Relaxed point defects in MgAl6O10 (Cm)

Each is one defect in a periodic cell, named by the atoms that it adds and removes. Nearby atoms may have rearranged, and its site needn't be the most stable one. Unless it was free, the lattice is the bulk crystal's, which may come from another functional.

O in place of one Mg atom (Al72Mg11O121, charge -1, atomic moments summing to 0.9 μB), loosely relaxed in r2SCAN:
204
Lattice="9.7719 0 0.0044 4.886 8.5015 0.0022 -3.3995 0 22.871" pbc="T T T"
Mg 4.91 2.857 0.017
Mg 9.757 5.702 0.049
Mg 4.929 8.5 0.046
O 8.923 1.576 0.714
O 6.707 2.807 0.714
O 8.87 4.12 0.716
O 3.969 4.397 0.703
O 11.566 5.712 0.716
O 4.02 6.93 0.711
O 6.578 0.007 0.811
O 4.012 1.294 0.752
O 1.621 2.897 0.794
O 6.501 5.616 0.81
O 1.84 0.013 0.864
O 8.867 7.264 0.877
Al 5.016 0.035 1.782
Al 7.411 1.41 1.806
Al 2.442 1.572 1.758
Al 9.777 2.878 1.802
Al 7.316 4.196 1.807
Al 2.41 4.316 1.796
Al 4.86 5.606 1.8
Al 7.263 6.953 1.804
Al 12.271 7.103 1.809
O 8.177 2.825 2.789
O 3.241 5.678 2.782
O 5.906 1.289 2.917
O 0.934 1.625 2.908
O 3.07 2.954 2.899
O 10.651 4.142 2.944
O 5.767 4.325 2.941
O 7.944 5.583 2.927
O 5.706 6.813 2.925
O 10.712 7.263 2.931
O 12.938 8.495 2.95
O 3.624 0.496 3.044
O 7.568 8.108 3.369
Mg 4.845 2.735 3.601
Mg 9.745 5.731 3.592
Mg 5.032 8.497 3.583
Al 6.542 0.004 4.156
Al 1.654 2.847 4.153
Al 6.504 5.611 4.157
Mg 8.156 2.82 4.698
Mg 3.271 5.669 4.691
O 7.293 1.263 5.427
O 2.342 1.648 5.407
O 9.939 2.854 5.415
O 2.364 4.134 5.42
O 7.241 4.349 5.427
O 5.047 5.622 5.426
O 7.215 6.823 5.407
O 12.177 7.227 5.423
O 10.039 8.498 5.408
O 4.915 2.826 5.565
O 9.803 5.656 5.56
O 4.918 8.493 5.555
Al 0.873 1.42 6.429
Al 5.698 1.368 6.442
Al 5.746 7.065 6.441
Al 10.584 7.118 6.437
Al 3.253 2.802 6.452
Al 5.713 4.24 6.488
Al 10.605 4.239 6.478
Al 8.144 5.673 6.456
Al 13.05 8.494 6.489
O 9.029 1.324 7.577
O 4.132 1.502 7.582
O 1.632 2.846 7.575
O 6.453 2.819 7.622
O 4.119 4.147 7.58
O 9.007 4.335 7.575
O 6.52 5.642 7.575
O 11.339 5.668 7.617
O 9.016 6.984 7.578
O 4.14 7.161 7.574
O 6.456 8.493 7.61
O 11.433 8.494 7.579
Al 3.306 5.661 8.248
Al 8.195 8.494 8.222
Al 8.194 2.825 8.25
Al 4.984 2.819 8.88
Al 9.873 5.672 8.877
Al 5.002 8.498 8.877
Al 1.558 2.835 9.398
Al 6.444 5.658 9.4
Al 11.336 8.497 9.402
O 0.641 1.413 9.86
O 5.525 1.412 9.866
O 3.313 2.829 9.902
O 5.52 4.239 9.86
O 10.407 4.255 9.861
O 8.2 5.664 9.901
O 5.527 7.081 9.861
O 10.411 7.08 9.864
O 13.093 8.497 9.904
O 8.227 2.829 9.981
O 3.339 5.664 9.978
O 8.224 8.497 9.963
Al 4.009 1.41 11.048
Al 8.896 7.084 11.049
Al 8.902 1.413 11.054
Al 4.014 4.245 11.053
Al 8.9 4.25 11.054
Al 4.015 7.082 11.051
O 4.681 2.829 12.113
O 9.567 5.668 12.113
O 4.684 8.498 12.114
O 2.49 1.411 12.191
O 7.38 1.415 12.194
O -0.162 2.832 12.155
O 2.492 4.249 12.192
O 7.378 4.248 12.193
O 4.724 5.665 12.157
O 2.493 7.082 12.192
O 7.377 7.084 12.193
O 9.607 8.499 12.157
Al 1.585 2.831 12.698
Al 6.471 5.666 12.7
Al 11.356 8.5 12.701
Al 7.911 2.833 13.212
Al 3.025 5.666 13.21
Al 7.912 8.499 13.213
Al 4.707 2.832 13.862
Al 9.593 5.667 13.863
Al 4.707 8.5 13.865
O 6.472 2.834 14.432
O 1.585 5.666 14.43
O 6.471 8.5 14.435
O 6.381 0 14.521
O 3.863 1.289 14.46
O -1.023 1.542 14.46
O 1.492 2.831 14.52
O 8.749 4.123 14.461
O 3.862 4.377 14.46
O 6.377 5.669 14.521
O 3.863 6.958 14.462
O 8.75 7.211 14.462
Al 4.775 0 15.625
Al 2.285 1.446 15.645
Al 7.175 1.385 15.647
Al -0.113 2.832 15.625
Al 2.287 4.219 15.643
Al 7.173 4.283 15.644
Al 4.773 5.669 15.627
Al 2.289 7.117 15.644
Al 7.171 7.055 15.647
O -1.763 0 16.502
O 0.671 1.417 16.502
O 5.559 1.416 16.496
O 3.12 2.832 16.497
O 0.671 4.249 16.493
O 5.558 4.254 16.496
O 8.006 5.669 16.498
O 5.557 7.085 16.503
O 10.446 7.087 16.498
O 3.107 0 16.603
O 7.991 2.835 16.605
O 3.106 5.669 16.603
Al -0.134 0 17.181
Al 4.751 2.835 17.163
Al 9.637 5.668 17.165
Al 3.122 0.001 18.465
Al 8.001 2.839 18.465
Al 3.119 5.672 18.464
O 4.751 2.839 18.942
O 9.639 5.673 18.943
O -0.135 0.002 18.976
O 2.305 4.248 19.046
O 4.759 0.004 19.056
O 2.302 1.413 19.066
O 7.201 1.417 19.07
O -0.141 2.83 19.068
O 7.189 4.263 19.055
O 4.747 5.683 19.077
O 2.32 7.093 19.072
O 7.187 7.092 19.069
Al -1.795 0.006 20.001
Al 0.693 1.448 19.997
Al 5.581 1.396 19.983
Al 3.093 2.836 19.973
Al 0.692 4.23 19.973
Al 5.577 4.284 19.983
Al 7.977 5.675 19.982
Al 5.581 7.063 20.007
Al 10.468 7.115 19.985
O 6.381 0.005 20.999
O 1.491 2.838 20.979
O 6.375 5.675 21
O 4.043 1.6 21.125
O 6.179 2.843 21.122
O 4.033 4.072 21.127
O 8.921 4.442 21.124
O 1.292 5.668 21.121
O 8.927 6.916 21.125
O -0.854 1.243 21.178
O 4.037 7.267 21.201
O 6.182 8.5 21.183
Mg 3.151 0.008 21.695
Mg 8.005 2.862 21.684
Mg 3.116 5.653 21.691
Al 4.76 2.838 22.318
Al 9.636 5.68 22.317
Al -0.129 0.015 22.37

O in place of one Al atom (Al71Mg12O121, charge -1, atomic moments summing to 1.7 μB), loosely relaxed in r2SCAN:
204
Lattice="9.7719 0 0.0044 4.886 8.5015 0.0022 -3.3995 0 22.871" pbc="T T T"
Mg 0.002 0 0.009
Mg 4.886 2.833 0.012
Mg 9.771 5.668 0.014
O 1.798 0 0.718
O 3.992 1.27 0.718
O 8.877 1.561 0.722
O 6.682 2.834 0.721
O 8.88 4.103 0.721
O 3.994 4.398 0.718
O 11.568 5.667 0.724
O 3.991 6.94 0.72
O 8.878 7.232 0.72
O 6.516 0 0.823
O 1.636 2.833 0.819
O 6.521 5.669 0.821
Al 4.883 0 1.794
Al 2.448 1.414 1.791
Al 7.328 1.417 1.793
Al 9.775 2.832 1.792
Al 2.447 4.25 1.789
Al 7.333 4.251 1.791
Al 4.889 5.67 1.79
Al 7.333 7.087 1.794
Al 12.214 7.084 1.795
O 3.256 0 2.805
O 8.142 2.832 2.799
O 3.257 5.669 2.797
O 7.958 0 2.929
O 5.783 1.263 2.927
O 0.905 1.569 2.921
O 3.088 2.833 2.922
O 10.679 4.089 2.928
O 5.793 4.412 2.925
O 7.974 5.668 2.924
O 5.791 6.932 2.923
O 10.669 7.238 2.929
Mg -0.004 0 3.532
Mg 4.895 2.842 3.546
Mg 9.781 5.66 3.548
Al 6.497 0 4.13
Al 1.637 2.825 4.124
Al 6.523 5.676 4.126
Mg 3.244 0 4.746
Mg 8.135 2.828 4.722
Mg 3.249 5.673 4.719
O 5.05 0 5.402
O 7.205 1.263 5.402
O 2.355 1.581 5.392
O 9.954 2.813 5.391
O 2.361 4.085 5.393
O 7.246 4.417 5.396
O 5.069 5.688 5.389
O 7.242 6.92 5.394
O 12.091 7.239 5.404
O -0.062 0 5.478
O 4.922 2.885 5.498
O 9.808 5.616 5.501
Al 8.107 0 6.468
Al 0.809 1.395 6.46
Al 5.664 1.422 6.476
Al 3.269 2.834 6.482
Al 10.593 4.218 6.464
Al 5.706 4.282 6.462
Al 8.155 5.667 6.484
Al 5.695 7.107 6.462
Al 10.55 7.079 6.478
O 1.315 0 7.508
O 8.925 1.342 7.549
O 4.225 1.721 7.545
O 1.629 2.833 7.545
O 4.118 4.239 7.541
O 9.003 4.262 7.543
O 6.515 5.668 7.547
O 9.112 6.78 7.548
O 4.039 7.158 7.546
O 6.49 0 7.558
O 6.47 2.879 7.605
O 11.356 5.622 7.607
Al 8.168 2.826 8.247
Al 3.282 5.676 8.244
Al 0.079 0 8.822
O 3.232 0 8.847
Al 4.953 2.823 8.833
Al 9.839 5.679 8.835
Al 6.389 0 9.375
Al 1.558 2.82 9.367
Al 6.444 5.681 9.369
O 0.625 1.405 9.841
O 5.509 4.251 9.837
O 10.395 4.251 9.839
O 5.511 7.097 9.843
O 8.162 0 9.898
O 5.454 1.402 9.893
O 3.309 2.837 9.945
O 8.194 5.663 9.948
O 10.341 7.1 9.895
O 8.207 2.817 9.983
O 3.321 5.684 9.981
O 3.174 -0.001 10.101
Al 8.896 1.405 11.036
Al 8.905 4.207 11.035
Al 4.019 4.294 11.033
Al 4.01 7.096 11.033
Al 4.126 1.56 11.175
Al 9.012 6.941 11.177
O -0.195 0 12.101
O 4.738 0 12.141
O -0.144 2.813 12.148
O 2.552 1.426 12.19
O 7.384 1.421 12.201
O 4.745 2.913 12.17
O 7.405 4.246 12.204
O 2.519 4.256 12.202
O 9.631 5.588 12.172
O 4.742 5.689 12.15
O 2.498 7.08 12.198
O 7.438 7.075 12.193
Al 6.499 0 12.715
Al 1.601 2.84 12.694
Al 6.487 5.661 12.696
Al 3.053 0 13.226
Al 7.937 2.829 13.221
Al 3.051 5.673 13.219
Al -0.164 0 13.854
Al 4.737 2.859 13.921
Al 9.623 5.642 13.923
O 1.605 0.001 14.413
O 6.499 2.835 14.446
O 1.613 5.667 14.445
O 6.392 0 14.528
O 3.89 1.294 14.455
O -1.004 1.538 14.456
O 1.512 2.833 14.516
O 8.769 4.11 14.474
O 3.883 4.391 14.472
O 6.398 5.668 14.518
O 3.882 6.965 14.458
O 8.776 7.208 14.457
Al 4.789 0 15.638
Al 2.306 1.447 15.642
Al -0.098 2.828 15.632
Al 4.788 5.674 15.635
Al 7.193 7.056 15.644
Al 7.194 1.389 15.654
Al 2.308 4.227 15.65
Al 7.194 4.275 15.653
Al 2.308 7.113 15.652
O -1.749 0 16.494
O 0.692 1.413 16.486
O 5.573 1.42 16.493
O 3.142 2.834 16.487
O 0.689 4.25 16.489
O 5.575 4.253 16.491
O 8.028 5.668 16.489
O 5.579 7.089 16.487
O 10.459 7.083 16.496
O 3.121 0.001 16.595
O 8.01 2.831 16.611
O 3.124 5.671 16.608
Al -0.119 0 17.165
Al 4.767 2.837 17.173
Al 9.653 5.666 17.175
Al 3.122 0 18.466
Al 8.009 2.833 18.474
Al 3.123 5.669 18.472
O -0.131 0.001 18.938
O 4.754 2.835 18.944
O 9.64 5.667 18.946
O 4.758 0.001 19.047
O 2.307 1.423 19.043
O 7.191 1.412 19.048
O -0.126 2.834 19.047
O 2.306 4.246 19.045
O 7.192 4.257 19.048
O 4.76 5.668 19.049
O 2.305 7.091 19.046
O 7.193 7.079 19.045
Al -1.791 0 19.972
Al 0.694 1.441 19.976
Al 5.579 1.393 19.98
Al 3.095 2.834 19.976
Al 0.693 4.227 19.979
Al 5.579 4.276 19.981
Al 7.981 5.668 19.978
Al 5.58 7.061 19.978
Al 10.465 7.109 19.983
O 6.378 0 20.972
O 1.493 2.833 20.969
O 6.379 5.669 20.972
O 1.297 0 21.125
O -0.851 1.243 21.125
O 4.034 1.591 21.128
O 6.182 2.834 21.129
O 4.034 4.077 21.129
O 8.92 4.425 21.131
O 1.296 5.668 21.127
O 8.92 6.911 21.13
O 4.035 7.259 21.127
Mg 3.124 0 21.711
Mg 8.011 2.834 21.712
Mg 3.125 5.669 21.71
Al -0.137 0 22.315
Al 4.748 2.833 22.319
Al 9.634 5.668 22.321

O in place of one Al atom (Al71Mg12O121, charge -3), loosely relaxed in r2SCAN:
204
Lattice="9.7719 0 0.0044 4.886 8.5015 0.0022 -3.3995 0 22.871" pbc="T T T"
Mg 9.763 0 0.025
Mg 4.875 2.832 0.025
Mg 9.761 5.669 0.027
O 1.789 0 0.71
O 3.976 1.267 0.71
O 8.865 1.564 0.712
O 6.676 2.835 0.709
O 8.868 4.102 0.713
O 3.982 4.4 0.711
O 11.562 5.666 0.712
O 3.979 6.937 0.71
O 8.862 7.234 0.712
O 6.504 0 0.805
O 1.625 2.831 0.806
O 6.511 5.67 0.807
Al 4.869 0 1.798
Al 2.433 1.414 1.8
Al 7.314 1.415 1.797
Al 9.764 2.831 1.799
Al 2.435 4.25 1.795
Al 7.321 4.252 1.797
Al 4.878 5.67 1.797
Al 7.319 7.087 1.802
Al 12.2 7.085 1.798
O 3.238 0 2.806
O 8.13 2.831 2.796
O 3.245 5.67 2.794
O 7.943 0 2.901
O 5.764 1.265 2.893
O 0.889 1.568 2.898
O 3.075 2.833 2.903
O 10.668 4.094 2.899
O 5.783 4.408 2.896
O 7.962 5.668 2.905
O 5.776 6.933 2.9
O 10.65 7.236 2.895
Mg -0.023 0 3.538
Mg 4.883 2.843 3.545
Mg 9.769 5.659 3.549
Al 6.472 -0.001 4.135
Al 1.62 2.832 4.134
Al 6.507 5.67 4.136
Mg 3.193 0 4.789
Mg 8.121 2.804 4.753
Mg 3.236 5.697 4.751
O 9.951 2.841 5.342
O 5.065 5.66 5.34
O -0.093 0 5.445
O 5.012 0 5.361
O 7.153 1.253 5.352
O 2.315 1.595 5.371
O 2.351 4.094 5.371
O 7.238 4.407 5.372
O 7.201 6.907 5.374
O 12.038 7.248 5.354
O 4.909 2.897 5.459
O 9.794 5.606 5.463
Al 8.103 -0.001 6.516
Al 0.723 1.395 6.481
Al 5.639 1.42 6.454
Al 3.252 2.829 6.463
Al 10.57 4.229 6.453
Al 5.684 4.271 6.451
Al 8.137 5.672 6.467
Al 5.608 7.106 6.483
Al 10.524 7.082 6.458
O 8.851 1.467 7.364
O 3.964 7.033 7.361
O 6.46 0 7.533
O 4.213 1.73 7.484
O 1.607 2.849 7.526
O 4.092 4.226 7.525
O 8.978 4.275 7.527
O 6.492 5.651 7.528
O 9.097 6.773 7.49
O 6.182 8.5 7.455
O 6.444 2.889 7.584
O 11.329 5.611 7.587
Al 8.151 2.819 8.206
Al 3.264 5.682 8.204
Al 4.909 2.782 8.805
Al 9.796 5.717 8.807
O 3.196 0.029 8.993
Al 1.47 0 9.205
Al 1.572 2.91 9.344
Al 6.457 5.587 9.346
Al 6.329 0 9.365
O 5.506 4.202 9.824
O 10.393 4.298 9.826
O 5.437 1.419 9.89
O 0.748 1.453 9.895
O 8.247 2.816 9.95
O 3.292 2.865 9.939
O 8.178 5.636 9.94
O 3.362 5.686 9.948
O 5.639 7.047 9.896
O 10.322 7.082 9.891
O 8.003 0 10.002
O 8.066 8.499 10.472
Al 8.867 1.361 10.934
Al 3.982 7.14 10.932
Al 8.916 4.222 11.016
Al 4.029 4.278 11.014
Al 4.068 1.487 11.14
Al 8.955 7.012 11.141
O -0.165 -0.001 12.059
O -0.147 2.83 12.146
O 4.729 2.882 12.142
O 9.615 5.618 12.143
O 4.739 5.672 12.147
O 7.41 1.426 12.227
O 7.402 4.236 12.202
O 2.516 4.266 12.2
O 2.524 7.075 12.225
O 4.776 0 12.261
O 2.552 1.46 12.324
O 7.439 7.041 12.325
Al 6.523 0 12.699
Al 1.586 2.862 12.692
Al 6.473 5.641 12.694
Al 7.963 2.828 13.197
Al 3.077 5.675 13.195
Al 3.085 0 13.256
Al -0.138 0 13.806
Al 4.74 2.838 13.879
Al 9.627 5.664 13.881
O 1.615 0 14.458
O 6.422 0.001 14.547
O 3.912 1.296 14.517
O -0.974 1.536 14.466
O 1.512 2.85 14.537
O 6.509 2.83 14.452
O 8.782 4.124 14.48
O 3.896 4.378 14.478
O 1.623 5.672 14.45
O 6.398 5.653 14.539
O 3.912 6.967 14.468
O 8.797 7.206 14.519
Al 7.21 1.385 15.638
Al 2.315 1.451 15.646
Al -0.083 2.833 15.628
Al 2.313 4.23 15.637
Al 7.2 4.273 15.64
Al 4.803 5.669 15.63
Al 2.324 7.117 15.636
Al 7.201 7.051 15.648
Al 4.81 0.001 15.652
O -1.739 0.001 16.51
O 0.706 1.426 16.514
O 5.6 1.415 16.522
O 3.139 2.843 16.512
O 5.586 4.249 16.51
O 0.701 4.253 16.508
O 8.025 5.66 16.515
O 5.592 7.076 16.516
O 10.486 7.087 16.525
O 3.127 0 16.624
O 8.022 2.831 16.613
O 3.136 5.672 16.611
Al -0.106 0.001 17.156
Al 4.774 2.832 17.166
Al 9.66 5.67 17.168
Al 3.119 0 18.469
Al 8.007 2.833 18.464
Al 3.121 5.669 18.461
O -0.132 0 18.941
O 4.751 2.834 18.947
O 9.637 5.668 18.949
O 4.754 0 19.06
O 2.304 1.421 19.057
O 7.19 1.415 19.058
O -0.132 2.835 19.056
O 2.304 4.25 19.054
O 7.19 4.252 19.056
O 4.754 5.667 19.058
O 2.304 7.087 19.056
O 7.19 7.081 19.059
Al -1.794 0 19.972
Al 0.689 1.441 19.981
Al 5.576 1.394 19.985
Al 3.091 2.835 19.978
Al 0.69 4.228 19.982
Al 5.575 4.274 19.984
Al 7.977 5.667 19.98
Al 5.575 7.061 19.983
Al 10.462 7.108 19.987
O 6.375 0 20.978
O 1.488 2.835 20.976
O 6.374 5.667 20.979
O 1.288 0 21.128
O -0.856 1.242 21.124
O 4.03 1.592 21.128
O 6.175 2.834 21.131
O 4.03 4.076 21.128
O 8.916 4.425 21.13
O 1.289 5.668 21.129
O 8.916 6.91 21.13
O 4.03 7.26 21.125
Mg 3.118 0 21.709
Mg 8.005 2.833 21.712
Mg 3.119 5.669 21.71
Al -0.148 0 22.322
Al 4.74 2.833 22.325
Al 9.626 5.668 22.327

O in place of one Al atom (Al71Mg12O121, charge -5), loosely relaxed in r2SCAN:
204
Lattice="9.7719 0 0.0044 4.886 8.5015 0.0022 -3.3995 0 22.871" pbc="T T T"
Mg 0.004 0.001 0.033
Mg 4.89 2.833 0.034
Mg 9.773 5.67 0.034
O 1.806 0.002 0.707
O 3.992 1.266 0.709
O 8.879 1.568 0.711
O 6.693 2.835 0.709
O 8.882 4.101 0.714
O 3.992 4.402 0.706
O 11.574 5.667 0.711
O 3.991 6.936 0.707
O 8.877 7.238 0.711
O 6.521 0.003 0.8
O 1.64 2.828 0.799
O 6.524 5.672 0.797
Al 4.886 0.002 1.806
Al 2.449 1.414 1.808
Al 7.332 1.417 1.805
Al 9.781 2.829 1.808
Al 2.45 4.248 1.8
Al 7.334 4.253 1.804
Al 4.893 5.671 1.802
Al 7.332 7.089 1.807
Al 12.217 7.089 1.807
O 3.256 0.001 2.808
O 8.148 2.831 2.799
O 3.256 5.67 2.79
O 7.968 0.004 2.895
O 5.781 1.271 2.885
O 0.905 1.561 2.892
O 3.097 2.832 2.889
O 10.685 4.09 2.886
O 5.793 4.404 2.878
O 7.975 5.674 2.888
O 5.789 6.941 2.885
O 10.668 7.239 2.886
Mg 9.782 5.656 3.543
Mg 4.899 2.844 3.571
Mg 4.885 8.498 3.586
Al 6.517 5.676 4.15
Al 6.491 0.009 4.152
Al 1.644 2.827 4.15
Mg 3.224 0 4.825
Mg 8.148 2.802 4.787
Mg 3.251 5.692 4.77
O 7.17 1.254 5.344
O 9.979 2.836 5.331
O 2.375 4.082 5.349
O 7.253 4.405 5.328
O 5.074 5.656 5.289
O 12.076 7.256 5.332
O 2.345 1.596 5.359
O 9.832 5.578 5.427
O 7.221 6.914 5.364
O 9.931 8.498 5.354
O -0.056 0.011 5.48
O 4.914 2.867 5.476
Al 5.684 4.273 6.43
Al 10.591 7.051 6.446
Al 8.133 0.01 6.544
Al 0.734 1.419 6.527
Al 5.654 1.41 6.496
Al 3.259 2.814 6.491
Al 10.594 4.234 6.458
Al 8.144 5.673 6.48
Al 5.666 7.136 6.561
O 8.842 1.5 7.356
O 6.448 5.601 7.432
O 9.187 6.748 7.424
O 3.985 7.029 7.354
O 1.349 0.086 7.502
O 4.204 1.699 7.531
O 1.624 2.855 7.513
O 4.091 4.219 7.499
O 8.991 4.265 7.507
O 11.368 8.5 7.528
O 6.447 2.885 7.572
O 11.374 5.6 7.554
Al 3.289 5.681 8.233
Al 8.148 2.834 8.26
Al 4.928 2.855 8.821
Al 9.767 5.653 8.828
O 7.519 7.132 9.022
Al 6.485 5.76 9.31
Al 6.47 8.464 9.326
Al 6.267 0.024 9.37
Al 1.601 2.876 9.355
O 5.498 4.323 9.78
O 10.456 4.265 9.817
O 10.184 7.132 9.829
O 0.719 1.451 9.868
O 5.477 1.498 9.877
O 3.32 2.97 9.914
O 5.373 7.097 9.929
O 7.898 0.008 10.044
O 8.259 2.766 9.988
O 8.231 5.331 9.988
O 3.241 5.693 9.972
O 3.072 0.413 10.318
Al 8.482 7.212 10.527
Al 8.868 1.34 10.924
Al 3.887 7.155 10.931
Al 4.026 4.34 10.995
Al 4.079 1.56 11.132
Al 8.992 4.207 11.094
O -0.2 0.007 12.071
O 4.744 2.957 12.121
O 7.42 7.057 12.142
O -0.154 2.78 12.188
O 2.527 4.283 12.23
O 9.689 5.477 12.206
O 4.716 5.687 12.179
O 4.756 0.163 12.267
O 7.399 1.417 12.267
O 7.39 4.212 12.27
O 2.492 7.083 12.261
O 2.55 1.542 12.422
Al 6.479 5.646 12.628
Al 6.465 0.009 12.673
Al 1.564 2.913 12.714
Al 7.991 8.484 13.128
Al 7.955 2.811 13.209
Al 3.07 5.684 13.202
Al -0.149 0.01 13.797
Al 4.728 2.841 13.847
Al 9.633 5.654 13.868
O 6.508 8.49 14.429
O -0.979 1.53 14.507
O 6.496 2.824 14.485
O 8.779 4.115 14.539
O 3.896 4.378 14.508
O 1.634 5.677 14.504
O 6.402 5.671 14.515
O 3.908 6.978 14.493
O 8.783 7.209 14.478
O 6.411 -0.001 14.564
O 3.925 1.328 14.56
O 1.498 2.878 14.574
Al 4.803 0.015 15.622
Al 7.2 1.385 15.64
Al 2.325 1.459 15.606
Al -0.085 2.84 15.645
Al 7.2 4.281 15.62
Al 4.806 5.676 15.611
Al 2.313 7.122 15.633
Al 7.2 7.065 15.598
Al 2.31 4.237 15.655
O 0.72 1.422 16.521
O 3.127 2.848 16.546
O 5.595 4.268 16.524
O 8.011 5.68 16.517
O 5.601 7.078 16.515
O 10.467 7.102 16.535
O 3.135 8.5 16.54
O 3.125 -0.001 16.615
O 5.605 1.407 16.56
O 8.017 2.829 16.64
O 0.701 4.253 16.559
O 3.14 5.68 16.634
Al 4.776 2.839 17.148
Al 4.782 8.5 17.141
Al 9.645 5.681 17.156
Al 3.124 0.003 18.442
Al 8.01 2.834 18.46
Al 3.127 5.672 18.456
O -0.125 0.001 18.942
O 4.759 2.84 18.95
O 9.638 5.673 18.954
O 4.75 0.002 19.074
O 2.314 1.418 19.069
O 7.199 1.42 19.078
O -0.131 2.835 19.072
O 2.314 4.257 19.074
O 7.199 4.253 19.073
O 4.756 5.671 19.073
O 2.31 7.086 19.072
O 7.199 7.089 19.07
Al -1.787 0.002 19.976
Al 0.697 1.441 19.98
Al 5.58 1.396 19.983
Al 3.1 2.836 19.978
Al 0.695 4.23 19.982
Al 5.582 4.276 19.985
Al 7.984 5.672 19.982
Al 5.583 7.065 19.982
Al 10.465 7.111 19.988
O 6.379 0.002 20.987
O 1.496 2.836 20.984
O 6.381 5.671 20.985
O 1.296 0.002 21.132
O -0.845 1.24 21.13
O 4.04 1.597 21.133
O 6.182 2.837 21.136
O 4.04 4.077 21.135
O 8.923 4.429 21.136
O 1.293 5.67 21.133
O 8.923 6.91 21.138
O 4.039 7.264 21.131
Mg 3.128 0.004 21.704
Mg 8.015 2.833 21.708
Mg 3.126 5.671 21.703
Al -0.135 0.002 22.328
Al 4.752 2.836 22.331
Al 9.635 5.669 22.333
